Relaxed point defects in Mg2Ge (Fm-3m)

Each is one defect in a periodic cell, named by the atoms that it adds and removes. Nearby atoms may have rearranged, and its site needn't be the most stable one. Unless it was free, the lattice is the bulk crystal's, which may come from another functional.

One Ge vacancy (Ge15Mg32, charge +2), relaxed in r2SCAN:
47
Lattice="-6.367 6.367 -6.367 6.367 6.367 -6.367 -6.367 -6.367 -6.367" pbc="T T T"
Mg -4.779 4.786 -14.326
Mg -1.587 4.781 -14.318
Mg -4.78 7.949 -14.324
Mg -1.588 7.955 -14.318
Ge -9.562 3.169 -12.739
Ge -3.17 3.168 -12.736
Mg -1.588 4.778 -11.156
Mg -1.589 7.957 -11.156
Mg -7.969 1.595 -11.143
Mg -4.763 1.594 -11.144
Mg -1.632 1.635 -11.104
Mg -4.78 4.787 -11.148
Mg -4.78 7.949 -11.15
Mg -1.633 11.099 -11.103
Ge -9.562 0 -9.568
Ge -3.17 0.002 -9.571
Ge -0.004 3.166 -9.571
Ge 0 9.568 -9.571
Ge -6.365 3.202 -9.536
Ge -3.197 6.366 -9.538
Mg -4.779 -1.588 -7.951
Mg -1.588 -1.58 -7.958
Mg -4.779 1.59 -7.951
Mg -1.588 1.581 -7.96
Mg -4.735 4.733 -8.005
Mg -1.604 4.775 -7.963
Mg 1.602 4.773 -7.965
Mg -1.604 7.961 -7.964
Mg 1.602 7.961 -7.964
Ge -6.367 0.001 -6.369
Ge 0 0 -6.37
Ge -3.197 3.202 -6.372
Ge 3.194 3.199 -6.37
Ge 0 6.368 -6.37
Mg -4.78 -1.587 -4.79
Mg -1.589 -1.581 -4.784
Mg -4.78 1.589 -4.79
Mg -1.588 1.582 -4.782
Mg -1.603 4.774 -4.777
Mg 1.604 4.774 -4.777
Mg -4.731 -4.729 -4.733
Mg -4.734 4.733 -4.735
Ge -3.173 0.002 -3.174
Ge 0 3.168 -3.169
Mg -1.635 -1.635 -1.64
Mg -1.635 1.638 -1.641
Mg 1.633 1.637 -1.639

One interstitial Ge atom (Ge17Mg32, charge -2), loosely relaxed in r2SCAN:
49
Lattice="-6.367 6.367 -6.367 6.367 6.367 -6.367 -6.367 -6.367 -6.367" pbc="T T T"
Ge -5.572 6.361 -18.229
Ge -3.074 6.366 -15.798
Mg -1.536 4.85 -14.267
Mg -4.767 4.8 -14.241
Mg -4.766 7.934 -14.242
Ge -3.193 3.237 -12.7
Ge -3.19 9.5 -12.702
Mg -1.404 1.557 -11.318
Mg -1.404 11.177 -11.314
Mg -4.717 1.565 -11.168
Mg -7.867 -1.557 -11.144
Mg -7.87 1.556 -11.144
Mg -4.793 4.796 -11.073
Mg -1.635 4.8 -11.094
Mg -4.791 7.941 -11.073
Mg -1.634 7.936 -11.094
Mg 1.898 1.915 -10.824
Mg 1.905 10.811 -10.822
Ge -6.34 -3.116 -9.593
Ge -3.115 -0.001 -9.623
Ge -6.34 3.115 -9.592
Ge -0.027 3.252 -9.512
Ge -3.253 6.369 -9.481
Ge -0.027 9.483 -9.511
Mg -8.27 -4.446 -8.281
Mg -8.265 4.453 -8.281
Mg -4.732 -1.569 -8.01
Mg -1.576 -1.573 -8.03
Mg -4.732 1.567 -8.01
Mg -1.574 1.572 -8.031
Mg 1.503 4.811 -7.96
Mg 1.501 7.925 -7.96
Mg -7.901 1.519 -7.902
Mg -1.649 4.803 -7.936
Mg -1.648 7.932 -7.935
Mg -4.964 -4.809 -7.789
Mg -4.962 4.811 -7.785
Ge -3.178 -3.133 -6.402
Ge -6.367 0 -6.368
Ge 0 0 -6.368
Ge -3.173 3.13 -6.405
Ge 0 6.367 -6.368
Mg -1.601 -1.567 -4.862
Mg -1.601 1.568 -4.863
Mg -4.833 -1.518 -4.836
Mg -4.831 1.517 -4.837
Mg 1.648 4.802 -4.802
Ge -3.293 0.002 -3.305
Ge -0.795 0.005 -0.871

One interstitial Ge atom (Ge17Mg32, charge -1, atomic moments summing to 0.4 μB), loosely relaxed in r2SCAN:
49
Lattice="-6.367 6.367 -6.367 6.367 6.367 -6.367 -6.367 -6.367 -6.367" pbc="T T T"
Ge -5.756 6.36 -18.109
Mg -7.945 4.786 -14.388
Mg -4.775 4.789 -14.251
Mg -4.775 7.945 -14.252
Ge -3.191 3.227 -12.708
Ge -3.189 9.51 -12.71
Mg -1.455 1.601 -11.271
Mg -1.458 11.129 -11.263
Mg -7.875 -1.556 -11.152
Mg -4.735 -1.563 -11.167
Mg -7.876 1.555 -11.152
Mg -4.734 1.563 -11.166
Mg 1.536 4.848 -11.185
Mg 1.538 7.884 -11.186
Mg -4.789 4.787 -11.081
Mg -1.627 4.799 -11.099
Mg -1.626 7.936 -11.099
Mg 1.87 1.916 -10.839
Mg 1.876 10.811 -10.838
Ge -6.343 -3.104 -9.608
Ge -3.128 -0.002 -9.609
Ge -6.343 3.105 -9.606
Ge 3.086 6.368 -9.638
Ge -9.453 0 -9.465
Ge -0.025 3.263 -9.498
Ge -3.239 6.369 -9.495
Ge -0.024 9.471 -9.496
Mg -8.242 -4.444 -8.266
Mg -8.236 4.452 -8.264
Mg -4.741 -1.569 -8.005
Mg -4.74 1.568 -8.005
Mg -1.577 1.58 -8.023
Mg 1.509 4.812 -7.952
Mg 1.508 7.923 -7.951
Mg -7.905 -1.517 -7.918
Mg -7.903 1.52 -7.919
Mg -1.633 4.804 -7.938
Mg -1.632 7.931 -7.937
Mg -4.909 -4.761 -7.841
Mg -4.912 4.766 -7.833
Ge -3.178 -3.142 -6.393
Ge -6.367 0 -6.368
Ge 0 0 -6.368
Ge -3.175 3.14 -6.397
Ge 0 6.367 -6.368
Mg -1.592 -1.577 -4.851
Mg -1.592 1.578 -4.853
Mg 1.579 1.582 -4.716
Ge -0.61 0.008 -0.993

Mg in place of one Ge atom (Ge15Mg33, charge -1, atomic moments summing to 0.3 μB), relaxed in r2SCAN:
48
Lattice="-6.367 6.367 -6.367 6.367 6.367 -6.367 -6.367 -6.367 -6.367" pbc="T T T"
Mg -4.753 7.967 -17.456
Ge -6.366 3.187 -15.919
Ge -3.142 6.366 -15.874
Mg -4.77 4.785 -14.314
Mg -1.586 4.78 -14.31
Ge -9.535 3.186 -12.739
Ge -3.197 3.185 -12.738
Mg -7.959 4.771 -11.163
Mg -4.774 4.773 -11.163
Mg -1.581 4.781 -11.153
Mg -4.769 7.949 -11.161
Mg -1.586 7.954 -11.166
Mg -11.071 -1.58 -11.106
Mg -7.957 -1.592 -11.136
Mg -4.777 -1.591 -11.135
Mg -1.664 -1.58 -11.109
Mg -7.955 1.582 -11.146
Mg -4.778 1.581 -11.145
Mg -1.613 1.599 -11.085
Ge -6.367 3.148 -9.596
Ge -3.14 6.368 -9.604
Ge -3.225 -0.001 -9.505
Ge 0.002 3.219 -9.513
Mg -7.949 1.586 -7.957
Mg -4.785 1.586 -7.956
Mg -4.753 4.768 -8.023
Mg -1.588 4.786 -7.962
Mg 1.589 4.786 -7.962
Mg -4.702 7.947 -7.999
Mg 4.704 7.947 -8.002
Mg -1.589 7.958 -7.972
Mg 1.591 7.958 -7.971
Mg -4.78 -1.587 -7.942
Mg -1.597 -1.582 -7.947
Mg -1.592 1.594 -7.945
Mg 1.593 1.595 -7.945
Ge -6.367 0 -6.37
Ge 0.001 0 -6.37
Ge -3.169 3.181 -6.37
Ge 3.169 3.181 -6.37
Ge 0.001 6.367 -6.369
Mg -4.784 -1.586 -4.784
Mg -4.78 1.587 -4.798
Mg -1.596 1.582 -4.794
Ge -3.224 0 -3.235
Ge 0.001 3.18 -3.188
Mg -1.613 -1.6 -1.653
Mg 0.001 0 -0.004

One interstitial Mg atom (Ge36Mg73, charge +2), relaxed in r2SCAN:
109
Lattice="0 -6.367 12.7341 12.7341 0 6.367 -6.367 12.7341 0" pbc="T T T"
Mg 1.592 1.592 1.6
Mg -1.598 4.765 1.594
Mg -1.58 7.948 1.61
Mg -4.786 11.155 1.608
Ge 3.184 -0.009 3.182
Ge -0.003 3.185 3.189
Ge -3.185 6.367 3.185
Ge -0.012 9.55 3.178
Mg 1.605 -1.61 4.768
Mg -1.581 1.579 4.758
Mg 1.602 1.595 4.769
Mg 4.779 1.582 4.78
Mg 7.957 1.586 4.78
Mg -1.575 4.792 4.758
Mg 1.6 4.772 4.773
Mg 4.771 4.768 4.776
Mg 4.758 7.943 4.787
Mg -4.771 7.969 4.775
Mg -1.6 7.968 4.773
Mg 1.6 7.976 4.76
Mg -1.588 11.145 4.784
Mg 1.581 11.143 4.776
Ge 0.031 -0.029 6.339
Ge 0.029 6.398 6.337
Ge 6.365 0 6.368
Ge 12.704 0.029 6.395
Ge -3.181 3.187 6.439
Ge 3.182 3.181 6.371
Ge 9.549 3.188 6.356
Ge 6.337 6.335 6.399
Ge -3.183 9.546 6.379
Ge 3.183 9.554 6.362
Mg -1.494 1.503 7.865
Mg 1.61 1.581 7.946
Mg 1.608 4.79 7.949
Mg -1.499 4.868 7.864
Mg -4.789 7.972 7.948
Mg -1.578 7.98 7.95
Mg 1.603 -1.592 7.966
Mg 4.774 -1.585 7.955
Mg 7.954 -1.581 7.954
Mg 4.784 1.592 7.959
Mg 7.954 1.589 7.951
Mg 11.128 1.61 7.966
Mg 4.764 4.759 7.975
Mg 7.965 4.766 7.962
Mg 7.941 7.942 7.976
Mg 1.594 7.968 7.958
Mg 4.765 7.963 7.962
Mg 4.765 11.14 7.964
Ge 3.178 0.009 9.549
Ge -0.007 9.549 9.546
Ge 6.369 9.549 9.544
Ge -0.001 -3.184 9.552
Ge 9.548 0.007 9.553
Mg -3.18 3.182 9.552
Ge -0.073 3.184 9.554
Ge 6.377 3.184 9.555
Ge -3.184 6.29 9.552
Ge 3.173 6.365 9.553
Mg 1.599 -1.598 11.139
Mg 4.76 -1.598 11.128
Mg 7.958 -1.599 11.131
Mg 11.142 -1.592 11.134
Mg 4.771 1.596 11.13
Mg 7.95 1.583 11.124
Mg 4.771 4.773 11.134
Mg 7.946 4.785 11.125
Mg 1.594 7.971 11.142
Mg 4.761 7.967 11.131
Mg 1.579 -4.759 11.159
Mg -1.579 -1.606 11.155
Mg -1.5 1.496 11.236
Mg 1.609 1.582 11.156
Mg 1.605 4.79 11.157
Mg -4.874 4.863 11.235
Mg -1.499 4.87 11.241
Mg -1.581 7.972 11.154
Ge 3.183 -3.192 12.733
Ge 9.551 -3.175 12.736
Ge 6.337 -0.029 12.702
Ge -3.185 3.178 12.663
Ge 3.182 3.184 12.735
Ge 6.337 6.393 12.707
Ge 0.029 -0.029 12.764
Ge 0.029 6.397 12.766
Mg 7.865 1.498 14.229
Mg 7.867 4.867 14.235
Mg 4.775 -4.767 14.339
Mg 7.972 -4.767 14.341
Mg 1.606 -1.601 14.339
Mg 4.772 -1.603 14.327
Mg 7.947 -1.604 14.314
Mg 11.155 -1.609 14.309
Mg 1.595 1.594 14.335
Mg 4.76 1.578 14.312
Mg -1.584 4.785 14.344
Mg 1.594 4.772 14.339
Mg 4.756 4.784 14.314
Mg 4.767 7.964 14.331
Ge 6.373 -3.178 15.924
Ge 3.192 0.003 15.918
Ge 9.552 0.076 15.916
Ge 6.438 3.179 15.918
Ge 3.186 6.358 15.919
Mg 11.129 -4.775 17.503
Mg 7.944 -1.612 17.519
Mg 4.756 4.787 17.523
Mg 7.865 1.498 17.605

One interstitial Ge atom (Ge37Mg72, charge +2), relaxed in r2SCAN:
109
Lattice="0 -6.367 12.7341 12.7341 0 6.367 -6.367 12.7341 0" pbc="T T T"
Mg 1.591 1.589 1.598
Mg -1.598 4.759 1.595
Mg -1.57 7.939 1.614
Mg -4.792 11.159 1.607
Ge 3.188 -0.01 3.183
Ge -0.001 3.179 3.187
Ge -3.185 6.367 3.185
Ge -0.009 9.551 3.18
Mg 1.601 -1.605 4.77
Mg -1.576 1.574 4.757
Mg 1.603 1.595 4.769
Mg 4.78 1.585 4.78
Mg 7.957 1.588 4.778
Mg -1.568 4.797 4.756
Mg 1.6 4.771 4.771
Mg 4.773 4.772 4.776
Mg 4.754 7.94 4.793
Mg -4.772 7.973 4.773
Mg -1.6 7.969 4.774
Mg 1.595 7.97 4.763
Mg -1.59 11.145 4.783
Mg 1.581 11.142 4.775
Ge 0.023 -0.018 6.347
Ge 0.021 6.386 6.345
Ge 6.365 0 6.368
Ge 12.712 0.015 6.385
Ge -3.187 3.198 6.377
Ge 3.189 3.185 6.371
Ge 9.549 3.186 6.357
Ge 6.345 6.348 6.39
Ge -3.183 9.548 6.376
Ge 3.177 9.55 6.362
Mg -1.521 1.532 7.892
Mg 1.613 1.574 7.94
Mg -1.528 4.841 7.891
Mg 1.61 4.795 7.942
Mg -4.795 7.973 7.94
Mg -1.572 7.979 7.942
Mg 1.604 -1.593 7.966
Mg 4.774 -1.588 7.957
Mg 7.953 -1.585 7.953
Mg 4.783 1.593 7.96
Mg 7.955 1.59 7.952
Mg 11.132 1.604 7.963
Mg 4.77 4.765 7.972
Mg 7.965 4.765 7.962
Mg 7.934 7.936 7.976
Mg 1.593 7.964 7.958
Mg 4.765 7.964 7.963
Mg 4.763 11.14 7.964
Ge 3.179 0.005 9.55
Ge -0.003 9.545 9.549
Ge 6.368 9.555 9.545
Ge -0.001 -3.184 9.552
Ge 9.543 0.009 9.55
Ge -3.172 3.181 9.553
Ge -0.011 3.185 9.563
Ge 6.374 3.184 9.554
Ge -3.184 6.347 9.555
Ge 3.176 6.366 9.554
Mg 1.601 -1.601 11.139
Mg 4.765 -1.597 11.133
Mg 7.957 -1.6 11.131
Mg 11.141 -1.59 11.134
Mg 4.771 1.595 11.129
Mg 7.943 1.577 11.121
Mg 4.772 4.774 11.134
Mg 7.936 4.795 11.123
Mg 1.597 7.972 11.141
Mg 4.766 7.967 11.134
Mg 1.571 -4.759 11.168
Mg -1.573 -1.609 11.162
Mg -1.525 1.522 11.213
Mg 1.611 1.571 11.164
Mg -4.848 4.83 11.202
Mg -1.522 4.842 11.217
Mg 1.608 4.798 11.164
Mg -1.572 7.974 11.164
Ge 3.184 -3.193 12.735
Ge 9.55 -3.173 12.734
Ge 6.344 -0.02 12.709
Ge -3.178 3.169 12.722
Ge 3.181 3.184 12.735
Ge 6.343 6.388 12.714
Ge 0.023 -0.025 12.758
Ge 0.023 6.39 12.76
Mg 4.775 -4.765 14.339
Mg 7.968 -4.767 14.337
Mg 1.601 -1.601 14.337
Mg 4.769 -1.603 14.328
Mg 7.939 -1.603 14.304
Mg 11.163 -1.61 14.301
Mg 7.888 1.531 14.256
Mg 1.593 1.592 14.336
Mg 4.755 1.57 14.305
Mg -1.577 4.791 14.347
Mg 1.594 4.774 14.34
Mg 4.753 4.794 14.307
Mg 7.892 4.838 14.262
Mg 4.765 7.966 14.33
Ge 6.37 -3.174 15.921
Ge 3.189 0.002 15.917
Ge 9.552 0.021 15.913
Ge 6.37 3.18 15.907
Ge 3.185 6.363 15.918
Mg 11.129 -4.776 17.503
Mg 7.938 -1.61 17.527
Mg 4.751 4.793 17.526
Mg 7.892 1.529 17.573

One Mg vacancy (Ge36Mg71, charge -2), relaxed in r2SCAN:
107
Lattice="0 -6.367 12.7341 12.7341 0 6.367 -6.367 12.7341 0" pbc="T T T"
Mg -1.589 4.775 1.629
Mg -1.592 7.957 1.585
Mg -4.775 11.365 1.595
Ge -0.062 3.251 3.249
Ge -3.207 6.398 3.192
Ge 0.018 9.516 3.182
Ge 3.252 -0.068 3.252
Mg 1.597 1.594 4.558
Mg 1.627 -1.588 4.779
Mg -1.581 1.627 4.773
Mg 4.779 1.552 4.768
Mg 7.964 1.602 4.775
Mg -1.608 4.8 4.8
Mg 1.559 4.766 4.77
Mg 4.773 4.767 4.76
Mg 1.599 7.936 4.77
Mg 4.767 7.933 4.764
Mg -4.787 7.979 4.792
Mg -1.596 7.957 4.787
Mg -1.567 11.12 4.8
Mg 1.59 11.129 4.771
Ge 0.009 0.007 6.349
Ge 3.186 3.182 6.338
Ge 6.401 0.002 6.388
Ge 9.574 3.182 6.373
Ge -0.003 6.381 6.394
Ge 6.374 6.376 6.371
Ge -3.185 9.531 6.403
Ge 3.175 9.525 6.358
Mg 1.601 1.595 7.894
Mg 4.792 1.607 7.942
Mg 4.774 4.775 7.941
Mg 4.782 11.147 7.925
Mg 1.584 -1.588 7.964
Mg 4.784 -1.591 7.959
Mg 7.984 -1.586 7.966
Mg -1.586 1.589 7.953
Mg 8.026 1.591 7.961
Mg 11.369 1.597 7.958
Mg -1.602 4.779 7.978
Mg 1.598 4.772 7.95
Mg 7.974 4.795 7.953
Mg -4.778 7.953 8.025
Mg -1.594 7.953 7.986
Mg 1.586 7.963 7.953
Mg 4.783 7.972 7.964
Mg 7.954 8.02 7.97
Ge 3.19 0.026 9.52
Ge 9.585 0.012 9.549
Ge 0.001 3.176 9.541
Ge 6.381 3.193 9.542
Ge 0.02 9.554 9.543
Ge 0.001 -3.189 9.573
Ge -3.198 6.368 9.584
Ge 3.185 6.367 9.552
Ge 6.368 9.581 9.552
Mg 1.627 -1.596 11.139
Mg 4.8 -1.567 11.123
Mg 7.978 -1.585 11.136
Mg 11.153 -1.575 11.141
Mg 1.586 1.583 11.127
Mg 4.781 1.598 11.128
Mg 7.98 1.598 11.141
Mg 1.571 4.773 11.14
Mg 4.774 4.779 11.141
Mg 7.952 4.785 11.148
Mg -1.6 7.989 11.149
Mg 4.773 7.975 11.142
Mg -1.582 -1.598 11.152
Mg -1.594 1.589 11.152
Mg -4.814 4.773 11.152
Mg -1.607 4.78 11.153
Mg 1.581 7.956 11.15
Mg 1.588 -4.773 11.363
Ge 9.539 -3.188 12.742
Ge 3.247 -3.117 12.667
Ge 0.005 -0.023 12.735
Ge 6.39 0.02 12.724
Ge -3.191 3.203 12.744
Ge 3.174 3.172 12.726
Ge -0.032 6.366 12.737
Ge 6.358 6.373 12.746
Ge 9.538 3.193 12.751
Mg 4.555 -4.776 14.327
Mg 7.892 -4.788 14.321
Mg 1.594 -1.807 14.324
Mg 4.775 -1.603 14.286
Mg 7.954 -1.593 14.332
Mg 11.15 -1.594 14.325
Mg 1.593 1.523 14.323
Mg 4.772 1.576 14.321
Mg 7.955 1.595 14.321
Mg 1.573 4.763 14.314
Mg 4.76 4.765 14.318
Mg 7.955 4.778 14.343
Mg 4.76 7.966 14.339
Mg -1.601 4.768 14.363
Ge 6.347 -3.192 15.911
Ge 3.181 -0.035 15.903
Ge 9.55 0.001 15.917
Ge 6.354 3.16 15.903
Ge 3.153 6.36 15.893
Mg 11.139 -4.814 17.511
Mg 7.958 -1.602 17.509
Mg 7.965 1.6 17.515
Mg 4.754 4.752 17.488
Ge 6.297 6.3 19.032
